Relaxed structures: P63/mmc Al5C3N(0001) on I-42d AgInS2(101)

8 cells of Al5C3N(0001) on 2 of AgInS2(101), with [1-100] along [010]; the film is strained by +2.1% and −4.6% in the plane and +0.6% along its normal. The learned potential PET-MAD placed the film on the substrate, for up to three pairs of terminations. DFT then relaxed up to 6 Å on each side of the interface, with the rest of the substrate held and the rest of the film rigid, and the same atoms of each slab alone.

The interface (20 Ag, 80 Al, 48 C, 20 In, 16 N and 40 S atoms), relaxed in r2SCAN+rVV10:
224
Lattice="5.8769 0 0 0 12.673 0 0 0 60.48" pbc="T T F"
S 1.343 4.84 7.259
S 4.282 11.176 7.259
S 4.412 2.443 8.165
S 1.473 8.779 8.165
In 3.315 0.31 8.462
In 0.377 6.646 8.462
In 2.949 4.234 8.977
In 0.01 10.57 8.977
S 4.25 6.24 9.772
S 1.311 12.576 9.772
Ag 5.675 1.953 10.282
Ag 2.737 8.29 10.282
S 1.563 3.679 10.993
S 4.501 10.016 10.993
Ag 0.02 5.591 11.612
Ag 2.958 11.927 11.612
S 4.408 1.238 12.364
S 1.469 7.574 12.364
In 2.938 3.134 12.962
In 0 9.471 12.962
S 4.348 5.059 13.612
S 1.409 11.396 13.612
In 0 0.647 14.263
In 2.938 6.984 14.263
S 1.469 2.544 14.861
S 4.408 8.881 14.861
Ag 0 4.497 15.565
Ag 2.938 10.833 15.565
S 4.468 0.085 16.216
S 1.529 6.422 16.216
Ag 2.938 2.01 16.867
Ag 0 8.347 16.867
S 4.408 3.963 17.571
S 1.469 10.299 17.571
In 2.938 5.86 18.168
In 0 12.196 18.168
S 1.409 1.448 18.819
S 4.348 7.785 18.819
In 0 3.373 19.47
In 2.938 9.709 19.47
S 1.469 5.27 20.068
S 4.408 11.606 20.068
Ag 2.938 0.886 20.772
Ag 0 7.222 20.772
S 4.468 2.811 21.423
S 1.529 9.147 21.423
Ag 2.938 4.735 22.073
Ag 0 11.072 22.073
S 1.469 0.352 22.778
S 4.408 6.688 22.778
In 0 2.248 23.375
In 2.938 8.585 23.375
S 1.409 4.173 24.026
S 4.348 10.51 24.026
In 0 6.098 24.677
In 2.938 12.435 24.677
S 4.408 1.658 25.274
S 1.469 7.995 25.274
Ag 2.938 3.611 25.979
Ag 0 9.948 25.979
S 4.468 5.536 26.629
S 1.529 11.872 26.629
Ag 0.024 1.137 27.279
Ag 2.809 7.386 27.379
S 4.445 9.303 27.943
S 1.47 3.09 27.985
In 2.944 11.162 28.515
In 5.863 4.962 28.58
S 4.22 0.534 29.099
S 1.412 6.801 29.432
In 2.849 2.42 29.936
In 0.003 8.782 29.931
S 4.346 4.369 30.482
S 1.501 10.695 30.455
Ag 0.044 0.026 30.719
Ag 3.272 6.535 31.238
S 1.484 1.707 31.799
S 4.33 8.687 31.778
Ag 3.313 11.084 32.243
Ag 0.002 3.77 32.3
Al 1.986 0.83 34.1
Al 4.913 8.662 34.126
Al 2.044 3.904 34.346
Al 4.928 5.543 34.313
Al 1.981 7.12 34.336
Al 4.986 11.846 34.324
Al 4.911 2.286 34.412
Al 1.942 10.206 34.374
C 3.009 11.858 34.423
C 3.018 5.521 34.543
C 0.113 0.748 34.619
C 0.089 3.919 34.555
C 0.084 7.101 34.583
C 0.057 10.235 34.602
C 3.038 2.33 34.664
C 3.024 8.674 34.65
Al 2.988 11.857 36.43
Al 0.088 0.733 36.531
Al 0.057 3.934 36.506
Al 2.988 5.522 36.5
Al 0.032 7.118 36.5
Al 3.007 8.669 36.543
Al 0.013 10.234 36.512
Al 2.975 2.321 36.554
C 2.056 0.736 37.517
C 5.006 2.342 37.523
C 2.03 3.929 37.503
C 4.978 5.505 37.495
C 2.054 7.086 37.535
C 4.99 8.672 37.55
C 2.06 10.272 37.504
C 4.966 11.84 37.495
Al 4.046 0.733 38.51
Al 1.085 2.344 38.516
Al 4.058 3.928 38.513
Al 1.113 5.515 38.514
Al 4.044 7.087 38.52
Al 1.099 8.673 38.513
Al 4.034 10.274 38.514
Al 1.141 11.827 38.512
C 4.021 0.753 40.431
C 1.082 2.337 40.431
C 4.021 3.921 40.431
C 1.082 5.505 40.431
C 4.021 7.089 40.431
C 1.082 8.674 40.431
C 4.021 10.258 40.431
C 1.082 11.842 40.431
Al 2.116 0.753 40.729
Al 5.054 2.337 40.729
Al 2.116 3.921 40.729
Al 5.054 5.505 40.729
Al 2.116 7.089 40.729
Al 5.054 8.674 40.729
Al 2.116 10.258 40.729
Al 5.054 11.842 40.729
N 2.116 0.753 42.733
Al 4.025 0.754 42.732
Al 1.086 2.338 42.732
N 5.055 2.337 42.733
N 2.116 3.921 42.733
Al 4.025 3.922 42.732
Al 1.086 5.506 42.732
N 5.055 5.506 42.733
N 2.116 7.09 42.733
Al 4.025 7.09 42.732
Al 1.086 8.674 42.732
N 5.055 8.674 42.733
N 2.116 10.258 42.733
Al 4.025 10.258 42.732
Al 1.086 11.842 42.732
N 5.055 11.842 42.733
Al 2.116 0.753 44.736
Al 5.055 2.337 44.736
Al 2.116 3.921 44.736
Al 5.055 5.505 44.736
Al 2.116 7.089 44.736
Al 5.055 8.674 44.736
Al 2.116 10.258 44.736
Al 5.055 11.842 44.736
C 4.02 0.753 45.038
C 1.082 2.337 45.038
C 4.02 3.921 45.038
C 1.082 5.505 45.038
C 4.02 7.089 45.038
C 1.082 8.673 45.038
C 4.02 10.258 45.038
C 1.082 11.842 45.038
Al 4.055 0.754 46.954
Al 1.116 2.338 46.954
Al 4.055 3.922 46.954
Al 1.116 5.506 46.954
Al 4.055 7.09 46.954
Al 1.116 8.674 46.954
Al 4.055 10.258 46.954
Al 1.116 11.842 46.954
C 2.066 0.754 47.953
C 5.004 2.338 47.953
C 2.066 3.922 47.953
C 5.004 5.506 47.953
C 2.066 7.09 47.953
C 5.004 8.674 47.953
C 2.066 10.258 47.953
C 5.004 11.842 47.953
Al 0.07 0.754 48.949
Al 3.008 2.338 48.949
Al 0.07 3.922 48.949
Al 3.008 5.506 48.949
Al 0.07 7.09 48.949
Al 3.008 8.675 48.949
Al 0.07 10.259 48.949
Al 3.008 11.843 48.949
C 0.091 0.75 50.856
C 3.029 2.334 50.856
C 0.091 3.918 50.856
C 3.029 5.502 50.856
C 0.091 7.087 50.856
C 3.029 8.671 50.856
C 0.091 10.255 50.856
C 3.029 11.839 50.856
Al 1.994 0.75 51.184
Al 4.932 2.334 51.184
Al 1.994 3.918 51.184
Al 4.932 5.503 51.184
Al 1.994 7.087 51.184
Al 4.932 8.671 51.184
Al 1.994 10.255 51.184
Al 4.932 11.839 51.184
Al 0.077 0.749 53.085
Al 3.016 2.333 53.085
Al 0.077 3.917 53.085
Al 3.016 5.501 53.085
Al 0.077 7.085 53.085
Al 3.016 8.669 53.085
Al 0.077 10.254 53.085
Al 3.016 11.838 53.085
N 1.993 0.749 53.225
N 4.931 2.333 53.225
N 1.993 3.917 53.225
N 4.931 5.501 53.225
N 1.993 7.085 53.225
N 4.931 8.669 53.225
N 1.993 10.253 53.225
N 4.931 11.837 53.225

The strained slab of P63/mmc Al5C3N(0001) alone (80 Al, 48 C and 16 N atoms), relaxed in r2SCAN+rVV10:
144
Lattice="5.8769 0 0 0 12.673 0 0 0 32" pbc="T T F"
Al 1.992 0.748 6.562
Al 4.931 2.332 6.562
Al 1.992 3.916 6.562
Al 4.93 5.5 6.562
Al 1.992 7.084 6.562
Al 4.931 8.668 6.562
Al 1.992 10.253 6.562
Al 4.931 11.836 6.562
C 0.083 0.748 6.805
C 3.022 2.332 6.805
C 0.083 3.916 6.805
C 3.022 5.5 6.805
C 0.084 7.084 6.805
C 3.022 8.669 6.805
C 0.083 10.252 6.805
C 3.022 11.837 6.805
Al 0.049 0.748 8.74
Al 2.987 2.333 8.74
Al 0.049 3.917 8.74
Al 2.987 5.501 8.74
Al 0.049 7.085 8.74
Al 2.987 8.669 8.74
Al 0.049 10.253 8.74
Al 2.987 11.837 8.74
C 2.046 0.749 9.745
C 4.985 2.333 9.746
C 2.046 3.917 9.745
C 4.985 5.501 9.746
C 2.046 7.085 9.745
C 4.985 8.669 9.745
C 2.046 10.254 9.745
C 4.985 11.838 9.746
Al 4.045 0.749 10.745
Al 1.107 2.333 10.745
Al 4.045 3.917 10.745
Al 1.107 5.501 10.745
Al 4.045 7.086 10.745
Al 1.107 8.67 10.745
Al 4.045 10.254 10.745
Al 1.107 11.838 10.745
C 4.019 0.75 12.661
C 1.081 2.334 12.661
C 4.019 3.919 12.661
C 1.081 5.503 12.661
C 4.019 7.087 12.661
C 1.081 8.671 12.661
C 4.019 10.255 12.661
C 1.081 11.839 12.661
Al 2.115 0.75 12.96
Al 5.053 2.334 12.96
Al 2.115 3.919 12.96
Al 5.053 5.503 12.96
Al 2.115 7.087 12.96
Al 5.053 8.671 12.96
Al 2.115 10.255 12.96
Al 5.053 11.839 12.96
N 2.115 0.751 14.963
Al 4.024 0.751 14.963
Al 1.085 2.335 14.963
N 5.054 2.335 14.963
N 2.115 3.919 14.963
Al 4.024 3.919 14.963
Al 1.085 5.503 14.963
N 5.054 5.503 14.963
N 2.115 7.087 14.963
Al 4.024 7.088 14.963
Al 1.085 8.672 14.963
N 5.054 8.671 14.963
N 2.115 10.255 14.963
Al 4.024 10.256 14.963
Al 1.085 11.84 14.963
N 5.054 11.839 14.963
Al 2.115 0.75 16.967
Al 5.054 2.334 16.967
Al 2.115 3.919 16.967
Al 5.054 5.503 16.967
Al 2.115 7.087 16.967
Al 5.054 8.671 16.967
Al 2.115 10.255 16.967
Al 5.054 11.839 16.967
C 4.019 0.75 17.268
C 1.081 2.334 17.268
C 4.019 3.918 17.268
C 1.081 5.502 17.268
C 4.019 7.087 17.268
C 1.081 8.671 17.268
C 4.019 10.255 17.268
C 1.081 11.839 17.268
Al 4.053 0.751 19.185
Al 1.115 2.335 19.185
Al 4.053 3.919 19.185
Al 1.115 5.503 19.185
Al 4.053 7.087 19.185
Al 1.115 8.672 19.185
Al 4.053 10.256 19.185
Al 1.115 11.84 19.185
C 2.065 0.751 20.184
C 5.003 2.335 20.184
C 2.065 3.919 20.184
C 5.003 5.503 20.184
C 2.065 7.088 20.184
C 5.003 8.672 20.184
C 2.065 10.256 20.184
C 5.003 11.84 20.184
Al 0.069 0.751 21.179
Al 3.007 2.336 21.179
Al 0.069 3.92 21.179
Al 3.007 5.504 21.179
Al 0.069 7.088 21.179
Al 3.007 8.672 21.179
Al 0.069 10.256 21.179
Al 3.007 11.84 21.179
C 0.09 0.747 23.087
C 3.028 2.331 23.087
C 0.09 3.916 23.087
C 3.028 5.5 23.087
C 0.09 7.084 23.087
C 3.028 8.668 23.087
C 0.09 10.252 23.087
C 3.028 11.836 23.087
Al 1.993 0.748 23.415
Al 4.931 2.332 23.415
Al 1.993 3.916 23.415
Al 4.931 5.5 23.415
Al 1.993 7.084 23.415
Al 4.931 8.668 23.415
Al 1.993 10.252 23.415
Al 4.931 11.836 23.415
Al 0.076 0.746 25.316
Al 3.015 2.33 25.316
Al 0.076 3.914 25.316
Al 3.015 5.498 25.316
Al 0.076 7.083 25.316
Al 3.015 8.667 25.316
Al 0.076 10.251 25.316
Al 3.015 11.835 25.316
N 1.992 0.746 25.455
N 4.93 2.33 25.455
N 1.992 3.914 25.455
N 4.93 5.498 25.455
N 1.992 7.082 25.455
N 4.93 8.667 25.455
N 1.992 10.251 25.455
N 4.93 11.835 25.455

The interface (20 Ag, 80 Al, 48 C, 20 In, 16 N and 40 S atoms), relaxed in r2SCAN+rVV10:
224
Lattice="5.8769 0 0 0 12.673 0 0 0 60.48" pbc="T T F"
S 1.857 1.02 7.392
S 4.795 7.356 7.392
Ag 3.044 5.902 8.007
Ag 0.106 12.238 8.007
Ag 0.291 2.361 8.745
Ag 3.229 8.698 8.745
S 1.327 4.72 9.124
S 4.266 11.057 9.124
In 2.853 0.431 9.531
In 5.792 6.768 9.531
S 4.291 2.314 10.334
S 1.353 8.65 10.334
In 2.939 4.29 10.98
In 0.001 10.626 10.98
S 4.428 6.169 11.543
S 1.49 12.505 11.543
Ag 0 1.772 12.26
Ag 2.938 8.108 12.26
S 1.529 3.696 12.911
S 4.468 10.033 12.911
Ag 0 5.621 13.562
Ag 2.938 11.958 13.562
S 4.408 1.238 14.266
S 1.469 7.574 14.266
In 2.938 3.134 14.864
In 0 9.471 14.864
S 4.348 5.059 15.515
S 1.409 11.396 15.515
In 0 0.647 16.165
In 2.938 6.984 16.165
S 1.469 2.544 16.763
S 4.408 8.881 16.763
Ag 0 4.497 17.467
Ag 2.938 10.833 17.467
S 4.468 0.085 18.118
S 1.529 6.422 18.118
Ag 2.938 2.01 18.769
Ag 0 8.347 18.769
S 4.408 3.963 19.473
S 1.469 10.299 19.473
In 2.938 5.86 20.07
In 0 12.196 20.07
S 1.409 1.448 20.721
S 4.348 7.785 20.721
In 0 3.373 21.372
In 2.938 9.709 21.372
S 1.469 5.27 21.97
S 4.408 11.606 21.97
Ag 2.938 0.886 22.674
Ag 0 7.222 22.674
S 4.468 2.811 23.325
S 1.529 9.147 23.325
Ag 2.938 4.735 23.976
Ag 0 11.072 23.976
S 1.469 0.352 24.68
S 4.408 6.688 24.68
In 0 2.248 25.277
In 2.938 8.585 25.277
S 1.409 4.173 25.928
S 4.348 10.51 25.928
In 0 6.098 26.579
In 2.938 12.435 26.579
S 4.343 1.699 27.157
S 1.505 7.946 27.227
Ag 2.794 3.623 28.034
Ag 5.771 9.817 27.955
S 1.5 11.777 28.44
S 4.46 5.509 28.478
Ag 5.659 0.859 29.126
Ag 2.654 7.123 29.405
S 1.306 2.778 29.918
S 4.257 9.127 29.902
In 3.001 11.21 30.306
In 5.868 4.809 30.398
S 4.363 0.374 31.234
S 1.21 6.724 31.464
S 3.871 4.466 31.741
In 2.804 2.205 31.837
In 5.645 8.761 31.91
S 1.178 10.828 31.896
Al 4.34 4.566 34.025
Al 1.42 6.179 34.022
Al 1.453 12.382 33.979
Al 4.49 1.319 34.135
C 2.467 1.416 34.085
Al 1.592 9.456 34.108
C 5.43 9.29 34.229
Al 4.411 10.96 34.216
Al 1.359 3.07 34.268
Al 4.318 7.644 34.296
C 5.357 2.965 34.483
C 2.435 4.605 34.513
C 5.405 6.121 34.49
C 2.433 7.781 34.46
C 2.576 10.989 34.642
C 5.5 12.456 34.56
Al 2.439 1.383 36.289
Al 5.412 9.289 36.331
Al 5.316 2.987 36.388
Al 2.426 4.605 36.401
Al 5.386 6.101 36.389
Al 2.379 7.732 36.379
Al 5.417 12.487 36.444
Al 2.461 10.919 36.493
C 4.381 1.391 37.352
C 1.508 2.963 37.362
C 4.437 4.558 37.433
C 1.5 6.156 37.435
C 4.448 7.737 37.364
C 1.455 9.317 37.376
C 4.477 10.876 37.417
C 1.515 12.513 37.417
Al 0.619 1.413 38.396
Al 3.474 2.972 38.388
Al 0.543 4.562 38.395
Al 3.49 6.149 38.392
Al 0.547 7.729 38.398
Al 3.553 9.293 38.395
Al 0.521 10.874 38.401
Al 3.482 12.522 38.397
C 0.534 1.395 40.312
C 3.472 2.979 40.312
C 0.534 4.563 40.312
C 3.472 6.147 40.312
C 0.534 7.731 40.312
C 3.472 9.316 40.312
C 0.534 10.9 40.312
C 3.472 12.484 40.312
Al 4.506 1.395 40.611
Al 1.568 2.979 40.611
Al 4.506 4.563 40.611
Al 1.568 6.147 40.611
Al 4.506 7.731 40.611
Al 1.568 9.316 40.611
Al 4.506 10.9 40.611
Al 1.568 12.484 40.611
Al 0.538 1.396 42.614
N 4.506 1.395 42.614
N 1.568 2.979 42.614
Al 3.476 2.98 42.614
Al 0.538 4.564 42.614
N 4.506 4.563 42.614
N 1.568 6.148 42.614
Al 3.476 6.148 42.614
Al 0.538 7.732 42.614
N 4.506 7.732 42.614
N 1.568 9.316 42.614
Al 3.476 9.316 42.614
Al 0.538 10.9 42.614
N 4.506 10.9 42.614
N 1.568 12.484 42.614
Al 3.476 12.484 42.614
Al 4.506 1.395 44.617
Al 1.568 2.979 44.617
Al 4.506 4.563 44.617
Al 1.568 6.147 44.617
Al 4.506 7.731 44.617
Al 1.568 9.316 44.617
Al 4.506 10.9 44.617
Al 1.568 12.484 44.617
C 0.533 1.395 44.919
C 3.472 2.979 44.919
C 0.533 4.563 44.919
C 3.472 6.147 44.919
C 0.533 7.731 44.919
C 3.472 9.315 44.919
C 0.533 10.899 44.919
C 3.472 12.484 44.919
Al 0.568 1.396 46.836
Al 3.506 2.98 46.836
Al 0.568 4.564 46.836
Al 3.506 6.148 46.836
Al 0.568 7.732 46.836
Al 3.506 9.316 46.836
Al 0.568 10.9 46.836
Al 3.506 12.484 46.836
C 4.456 1.396 47.834
C 1.517 2.98 47.834
C 4.456 4.564 47.834
C 1.517 6.148 47.834
C 4.456 7.732 47.834
C 1.517 9.316 47.834
C 4.456 10.9 47.834
C 1.517 12.484 47.834
Al 2.46 1.396 48.83
Al 5.398 2.98 48.83
Al 2.46 4.564 48.83
Al 5.398 6.148 48.83
Al 2.46 7.732 48.83
Al 5.398 9.317 48.83
Al 2.46 10.901 48.83
Al 5.398 12.485 48.83
C 2.481 1.392 50.738
C 5.42 2.976 50.738
C 2.481 4.56 50.738
C 5.42 6.144 50.738
C 2.481 7.728 50.738
C 5.42 9.313 50.738
C 2.481 10.897 50.738
C 5.42 12.481 50.738
Al 4.384 1.392 51.066
Al 1.445 2.976 51.066
Al 4.384 4.561 51.066
Al 1.445 6.145 51.066
Al 4.384 7.729 51.066
Al 1.445 9.313 51.066
Al 4.384 10.897 51.066
Al 1.445 12.481 51.066
Al 2.467 1.391 52.966
Al 5.406 2.975 52.966
Al 2.467 4.559 52.966
Al 5.406 6.143 52.966
Al 2.467 7.727 52.966
Al 5.406 9.311 52.966
Al 2.467 10.896 52.966
Al 5.406 12.48 52.966
N 4.383 1.391 53.106
N 1.444 2.975 53.106
N 4.383 4.559 53.106
N 1.444 6.143 53.106
N 4.383 7.727 53.106
N 1.444 9.311 53.106
N 4.383 10.895 53.106
N 1.444 12.479 53.106

The interface (20 Ag, 80 Al, 48 C, 20 In, 16 N and 40 S atoms), relaxed in r2SCAN+rVV10:
224
Lattice="5.8769 0 0 0 12.673 0 0 0 60.48" pbc="T T F"
S 1.857 1.02 7.201
S 4.795 7.356 7.201
Ag 3.044 5.902 7.815
Ag 0.106 12.238 7.815
Ag 0.291 2.361 8.553
Ag 3.229 8.698 8.553
S 1.327 4.72 8.932
S 4.266 11.057 8.932
In 2.853 0.431 9.34
In 5.792 6.768 9.34
S 4.291 2.314 10.143
S 1.353 8.65 10.143
In 2.939 4.29 10.788
In 0.001 10.626 10.788
S 4.428 6.169 11.352
S 1.49 12.505 11.352
Ag 0 1.772 12.069
Ag 2.938 8.108 12.069
S 1.529 3.696 12.72
S 4.468 10.033 12.72
Ag 0 5.621 13.371
Ag 2.938 11.958 13.371
S 4.408 1.238 14.075
S 1.469 7.574 14.075
In 2.938 3.134 14.672
In 0 9.471 14.672
S 4.348 5.059 15.323
S 1.409 11.396 15.323
In 0 0.647 15.974
In 2.938 6.984 15.974
S 1.469 2.544 16.572
S 4.408 8.881 16.572
Ag 0 4.497 17.276
Ag 2.938 10.833 17.276
S 4.468 0.085 17.927
S 1.529 6.422 17.927
Ag 2.938 2.01 18.577
Ag 0 8.347 18.577
S 4.408 3.963 19.282
S 1.469 10.299 19.282
In 2.938 5.86 19.879
In 0 12.196 19.879
S 1.409 1.448 20.53
S 4.348 7.785 20.53
In 0 3.373 21.181
In 2.938 9.709 21.181
S 1.469 5.27 21.778
S 4.408 11.606 21.778
Ag 2.938 0.886 22.483
Ag 0 7.222 22.483
S 4.468 2.811 23.133
S 1.529 9.147 23.133
Ag 2.938 4.735 23.784
Ag 0 11.072 23.784
S 1.469 0.352 24.488
S 4.408 6.688 24.488
In 0 2.248 25.086
In 2.938 8.585 25.086
S 1.409 4.173 25.737
S 4.348 10.51 25.737
In 0 6.098 26.388
In 2.938 12.435 26.388
S 4.393 1.658 26.997
S 1.424 8.025 26.984
Ag 2.912 3.618 27.75
Ag 5.673 9.889 27.869
S 4.43 5.571 28.309
S 1.581 11.725 28.291
Ag 5.702 0.696 28.981
Ag 2.656 7.312 29.072
S 1.146 2.937 29.478
S 4.319 9.145 29.891
In 0.025 5.054 30.247
In 2.976 11.165 30.278
In 3.118 2.423 30.753
S 4.348 0.399 31.092
S 1.408 6.809 31.205
S 1.028 11.036 31.734
S 4.081 4.38 31.768
In 5.858 8.752 31.835
N 5.497 8.497 34.034
Al 1.496 11.598 34.006
Al 4.454 3.753 34.082
N 2.497 0.521 34.285
N 5.444 2.152 34.303
N 2.525 3.702 34.336
Al 4.427 0.549 34.444
N 5.503 5.326 34.377
N 2.575 6.889 34.409
N 2.555 10.048 34.399
N 5.467 11.635 34.373
Al 1.482 2.121 34.507
Al 1.535 5.303 34.49
Al 4.478 6.895 34.528
Al 1.562 8.463 34.583
Al 4.45 10.069 34.569
Al 2.489 0.492 36.333
Al 5.419 2.178 36.336
Al 2.579 3.693 36.353
Al 5.477 5.242 36.367
Al 2.554 6.857 36.413
Al 2.508 10.133 36.382
Al 5.533 11.68 36.355
C 4.413 0.555 36.669
C 1.479 2.122 36.659
C 1.515 5.282 36.711
C 4.478 6.892 36.699
C 1.518 8.474 36.701
Al 5.49 8.486 36.652
C 4.452 10.067 36.695
C 4.429 3.729 36.8
C 1.489 11.64 36.836
Al 4.462 0.567 38.595
Al 1.528 2.124 38.59
Al 1.536 5.275 38.624
Al 4.475 6.849 38.644
Al 1.577 8.481 38.644
Al 4.46 10.102 38.638
Al 4.466 3.708 38.67
Al 1.524 11.656 38.691
C 2.47 0.551 39.641
C 5.409 2.135 39.641
C 2.47 3.719 39.641
C 5.409 5.303 39.641
C 2.47 6.888 39.641
C 5.409 8.472 39.641
C 2.47 10.056 39.641
C 5.409 11.64 39.641
Al 0.483 0.551 40.638
Al 3.421 2.135 40.638
Al 0.483 3.719 40.638
Al 3.421 5.304 40.638
Al 0.483 6.888 40.638
Al 3.421 8.472 40.638
Al 0.483 10.056 40.638
Al 3.421 11.64 40.638
C 0.515 0.552 42.555
C 3.454 2.136 42.555
C 0.515 3.721 42.555
C 3.454 5.305 42.555
C 0.515 6.889 42.555
C 3.454 8.473 42.555
C 0.515 10.057 42.555
C 3.454 11.641 42.555
Al 2.42 0.552 42.855
Al 5.358 2.137 42.855
Al 2.42 3.721 42.855
Al 5.358 5.305 42.855
Al 2.42 6.889 42.855
Al 5.358 8.473 42.855
Al 2.42 10.057 42.855
Al 5.358 11.641 42.855
Al 0.51 0.551 44.858
N 2.419 0.551 44.859
Al 3.449 2.135 44.858
N 5.358 2.136 44.859
Al 0.51 3.719 44.858
N 2.419 3.72 44.859
Al 3.449 5.303 44.858
N 5.358 5.304 44.859
Al 0.51 6.888 44.858
N 2.419 6.888 44.859
Al 3.449 8.472 44.858
N 5.358 8.472 44.859
Al 0.51 10.056 44.858
N 2.419 10.056 44.859
Al 3.449 11.64 44.858
N 5.358 11.64 44.859
Al 2.419 0.551 46.864
Al 5.357 2.136 46.864
Al 2.419 3.72 46.864
Al 5.357 5.304 46.864
Al 2.419 6.888 46.864
Al 5.357 8.472 46.864
Al 2.419 10.056 46.864
Al 5.357 11.64 46.864
C 0.515 0.551 47.163
C 3.453 2.135 47.163
C 0.515 3.72 47.163
C 3.453 5.304 47.163
C 0.515 6.888 47.163
C 3.453 8.472 47.163
C 0.515 10.056 47.163
C 3.453 11.64 47.163
Al 0.494 0.547 49.076
Al 3.432 2.131 49.076
Al 0.494 3.715 49.076
Al 3.432 5.3 49.076
Al 0.494 6.884 49.076
Al 3.432 8.468 49.076
Al 0.494 10.052 49.076
Al 3.432 11.636 49.076
C 2.486 0.548 50.064
C 5.425 2.132 50.064
C 2.486 3.716 50.064
C 5.425 5.3 50.064
C 2.486 6.884 50.064
C 5.425 8.468 50.064
C 2.486 10.053 50.064
C 5.425 11.637 50.064
Al 4.484 0.548 51.078
Al 1.545 2.132 51.078
Al 4.484 3.716 51.078
Al 1.545 5.3 51.078
Al 4.484 6.884 51.078
Al 1.545 8.468 51.078
Al 4.484 10.053 51.078
Al 1.545 11.637 51.078
C 4.451 0.548 53.019
C 1.513 2.132 53.019
C 4.451 3.716 53.019
C 1.513 5.3 53.019
C 4.451 6.884 53.019
C 1.513 8.468 53.019
C 4.451 10.052 53.019
C 1.513 11.636 53.019
Al 2.546 0.548 53.28
Al 5.484 2.132 53.28
Al 2.546 3.716 53.28
Al 5.484 5.3 53.28
Al 2.546 6.884 53.28
Al 5.484 8.468 53.28
Al 2.546 10.053 53.28
Al 5.484 11.637 53.28

The strained slab of P63/mmc Al5C3N(0001) alone (80 Al, 48 C and 16 N atoms), relaxed in r2SCAN+rVV10:
144
Lattice="5.8769 0 0 0 12.673 0 0 0 32" pbc="T T F"
N 2.543 0.55 6.545
N 5.481 2.134 6.546
N 2.543 3.718 6.545
N 5.481 5.303 6.545
N 2.542 6.886 6.545
N 5.481 8.47 6.545
N 2.543 10.055 6.545
N 5.481 11.638 6.545
Al 4.457 0.55 6.682
Al 1.518 2.134 6.681
Al 4.457 3.718 6.681
Al 1.518 5.302 6.681
Al 4.456 6.886 6.681
Al 1.518 8.471 6.681
Al 4.457 10.054 6.681
Al 1.518 11.639 6.681
Al 2.541 0.55 8.58
Al 5.479 2.134 8.581
Al 2.541 3.718 8.58
Al 5.479 5.303 8.58
Al 2.541 6.887 8.58
Al 5.479 8.471 8.58
Al 2.541 10.055 8.58
Al 5.479 11.639 8.58
C 4.444 0.55 8.901
C 1.506 2.134 8.901
C 4.444 3.718 8.901
C 1.506 5.303 8.901
C 4.444 6.887 8.901
C 1.506 8.471 8.901
C 4.444 10.055 8.901
C 1.506 11.639 8.901
Al 4.472 0.551 10.814
Al 1.534 2.135 10.814
Al 4.472 3.72 10.814
Al 1.534 5.304 10.814
Al 4.472 6.888 10.814
Al 1.534 8.472 10.814
Al 4.472 10.056 10.814
Al 1.534 11.64 10.814
C 2.468 0.552 11.816
C 5.407 2.136 11.816
C 2.468 3.72 11.816
C 5.407 5.304 11.816
C 2.468 6.888 11.816
C 5.407 8.472 11.816
C 2.468 10.056 11.816
C 5.407 11.641 11.816
Al 0.481 0.552 12.813
Al 3.419 2.136 12.813
Al 0.481 3.72 12.813
Al 3.419 5.304 12.813
Al 0.481 6.888 12.813
Al 3.419 8.473 12.813
Al 0.481 10.057 12.813
Al 3.419 11.641 12.813
C 0.514 0.553 14.73
C 3.452 2.137 14.73
C 0.514 3.721 14.73
C 3.452 5.305 14.73
C 0.514 6.889 14.73
C 3.452 8.473 14.73
C 0.514 10.058 14.73
C 3.452 11.642 14.73
Al 2.418 0.553 15.03
Al 5.357 2.137 15.03
Al 2.418 3.721 15.03
Al 5.357 5.305 15.03
Al 2.418 6.889 15.03
Al 5.357 8.474 15.03
Al 2.418 10.058 15.03
Al 5.357 11.642 15.03
Al 0.509 0.552 17.033
N 2.417 0.552 17.034
Al 3.447 2.136 17.033
N 5.356 2.136 17.034
Al 0.509 3.72 17.033
N 2.417 3.72 17.034
Al 3.447 5.304 17.033
N 5.356 5.304 17.034
Al 0.509 6.888 17.033
N 2.417 6.889 17.034
Al 3.447 8.472 17.033
N 5.356 8.473 17.034
Al 0.509 10.056 17.033
N 2.417 10.057 17.034
Al 3.447 11.64 17.033
N 5.356 11.641 17.034
Al 2.417 0.552 19.038
Al 5.356 2.136 19.038
Al 2.417 3.72 19.038
Al 5.356 5.304 19.038
Al 2.417 6.889 19.038
Al 5.356 8.473 19.038
Al 2.417 10.057 19.038
Al 5.356 11.641 19.038
C 0.513 0.552 19.338
C 3.451 2.136 19.338
C 0.513 3.72 19.338
C 3.451 5.304 19.338
C 0.513 6.888 19.338
C 3.451 8.473 19.338
C 0.513 10.057 19.338
C 3.451 11.641 19.338
Al 0.492 0.548 21.251
Al 3.43 2.132 21.251
Al 0.492 3.716 21.251
Al 3.43 5.3 21.251
Al 0.492 6.884 21.251
Al 3.43 8.468 21.251
Al 0.492 10.053 21.251
Al 3.43 11.637 21.251
C 2.485 0.548 22.239
C 5.423 2.133 22.239
C 2.485 3.717 22.239
C 5.423 5.301 22.239
C 2.485 6.885 22.239
C 5.423 8.469 22.239
C 2.485 10.053 22.239
C 5.423 11.637 22.239
Al 4.482 0.548 23.253
Al 1.544 2.132 23.253
Al 4.482 3.717 23.253
Al 1.544 5.301 23.253
Al 4.482 6.885 23.253
Al 1.544 8.469 23.253
Al 4.482 10.053 23.253
Al 1.544 11.637 23.253
C 4.45 0.548 25.194
C 1.511 2.132 25.194
C 4.45 3.716 25.194
C 1.511 5.301 25.194
C 4.45 6.885 25.194
C 1.511 8.469 25.194
C 4.45 10.053 25.194
C 1.511 11.637 25.194
Al 2.544 0.548 25.455
Al 5.482 2.133 25.455
Al 2.544 3.717 25.455
Al 5.482 5.301 25.455
Al 2.544 6.885 25.455
Al 5.482 8.469 25.455
Al 2.544 10.053 25.455
Al 5.482 11.637 25.455
